Relaxed crystal structures

SrBi3O4Cl3 (I4mm), relaxed in HSE06+D3:
{"group": "I4mm", "cell": {"a": 3.889, "c": 26.437}, "sites": [["Sr", "2a", 0, 0, 0], ["Bi", "2a", 0, 0, 0.263], ["Bi", "2a", 0, 0, 0.4067], ["Bi", "2a", 0, 0, 0.6696], ["O", "4b", 0, 0.5, 0.2185], ["O", "4b", 0, 0.5, 0.4431], ["Cl", "2a", 0, 0, 0.1253], ["Cl", "2a", 0, 0, 0.5493], ["Cl", "2a", 0, 0, 0.8188]]}

YBi2O4Cl (P4/mmm), relaxed in HSE06+D3:
{"group": "P4/mmm", "cell": {"a": 3.817, "c": 8.739}, "sites": [["Y", "1a", 0, 0, 0], ["Bi", "2h", 0.5, 0.5, 0.2827], ["O", "4i", 0, 0.5, 0.1568], ["Cl", "1b", 0, 0, 0.5]]}

NaBi3O4Cl2 (Amm2), relaxed in HSE06+D3:
{"group": "Amm2", "cell": {"a": 5.433, "b": 5.442, "c": 11.861}, "sites": [["Na", "2a", 0, 0, 0.1265], ["Bi", "2b", 0.5, 0.5, 0.1184], ["Bi", "2a", 0, 0.5, 0.9284], ["Bi", "2b", 0.5, 0, 0.9294], ["O", "8f", 0.2571, 0.258, 0.0204], ["Cl", "2a", 0, 0.5, 0.2737], ["Cl", "2b", 0.5, 0, 0.2657]]}

Bi2NbO5Cl (Cm), relaxed in HSE06+D3:
{"group": "Cm", "cell": {"a": 5.441, "b": 5.417, "c": 9.685, "beta": 104.88}, "sites": [["O", "4b", 0.25, 0.2514, 0], ["Bi", "2a", 0.0651, 0, 0.1266], ["Cl", "2a", 0.6276, 0, 0.2801], ["O", "4b", 0.4919, 0.2442, 0.55], ["Nb", "2a", 0.779, 0, 0.5727], ["O", "2a", 0.845, 0, 0.7723], ["Bi", "2a", 0.4825, 0, 0.8578]]}

Y2BiO4Cl (P4mm), relaxed in HSE06+D3:
{"group": "P4mm", "cell": {"a": 3.812, "c": 8.71}, "sites": [["Y", "1a", 0, 0, 0], ["O", "2c", 0.5, 0, 0.1715], ["Bi", "1b", 0.5, 0.5, 0.2908], ["Cl", "1a", 0, 0, 0.5435], ["Y", "1b", 0.5, 0.5, 0.7389], ["O", "2c", 0.5, 0, 0.8555]]}

Y2BiO4Cl (P4/mmm), relaxed in HSE06+D3:
{"group": "P4/mmm", "cell": {"a": 3.915, "c": 8.856}, "sites": [["Bi", "1a", 0, 0, 0], ["Y", "2h", 0.5, 0.5, 0.2637], ["O", "4i", 0, 0.5, 0.165], ["Cl", "1b", 0, 0, 0.5]]}

BaBiO2Cl (Cmcm), relaxed in HSE06+D3:
{"group": "Cmcm", "cell": {"a": 5.841, "b": 12.689, "c": 5.644}, "sites": [["Ba", "4c", 0, 0.3798, 0.25], ["Bi", "4c", 0, 0.078, 0.25], ["Cl", "4c", 0, 0.7468, 0.25], ["O", "8e", 0.2255, 0, 0]]}

Na2BiO2Cl (P2/c), relaxed in HSE06+D3:
{"group": "P2/c", "cell": {"a": 8.788, "b": 4.165, "c": 5.831, "beta": 92.47}, "sites": [["Bi", "2e", 0, 0.213, 0.25], ["Cl", "2f", 0.5, 0.2857, 0.25], ["O", "4g", 0.1455, 0.0892, 0.5736], ["Na", "4g", 0.3177, 0.2075, 0.8662]]}

Na2BiO2Cl (P-1), relaxed in HSE06+D3:
{"group": "P-1", "cell": {"a": 5.048, "b": 8.818, "c": 5.958, "alpha": 107.33, "beta": 66.69, "gamma": 73.71}, "sites": [["Bi", "2i", 0.0592, 0.0827, 0.2711], ["O", "2i", 0.3271, 0.9309, 0.7696], ["O", "2i", 0.222, 0.8348, 0.268], ["Na", "2i", 0.2848, 0.2068, 0.7223], ["Na", "2i", 0.4706, 0.3507, 0.1929], ["Cl", "2i", 0.8799, 0.4633, 0.262]]}

Na4BiO4Cl (C2/m), relaxed in HSE06+D3:
{"group": "C2/m", "cell": {"a": 11.118, "b": 3.313, "c": 8.701, "beta": 118.52}, "sites": [["Bi", "2a", 0, 0, 0], ["Cl", "2c", 0, 0, 0.5], ["O", "4i", 0.585, 0, 0.9172], ["O", "4i", 0.1689, 0, 0.2352], ["Na", "4i", 0.7942, 0, 0.1812], ["Na", "4i", 0.3903, 0, 0.6327]]}

CaBiO2Cl (Cmcm), relaxed in HSE06+D3:
{"group": "Cmcm", "cell": {"a": 5.525, "b": 11.691, "c": 5.462}, "sites": [["Ca", "4c", 0, 0.4014, 0.25], ["Bi", "4c", 0, 0.0902, 0.25], ["Cl", "4c", 0, 0.7447, 0.25], ["O", "8e", 0.2391, 0, 0]]}

Bi2TiO4Cl2 (I4/mmm), relaxed in HSE06+D3:
{"group": "I4/mmm", "cell": {"a": 3.784, "c": 20.445}, "sites": [["Ti", "2a", 0, 0, 0], ["O", "4c", 0, 0.5, 0], ["Cl", "4e", 0, 0, 0.1253], ["Bi", "4e", 0, 0, 0.3126], ["O", "4d", 0, 0.5, 0.25]]}

K2BiO2Cl (P2/c), relaxed in HSE06+D3:
{"group": "P2/c", "cell": {"a": 9.734, "b": 4.922, "c": 5.748, "beta": 84.75}, "sites": [["Bi", "2e", 0, 0.1801, 0.25], ["Cl", "2f", 0.5, 0.2565, 0.25], ["O", "4g", 0.1302, 0.0751, 0.544], ["K", "4g", 0.3134, 0.2409, 0.8022]]}
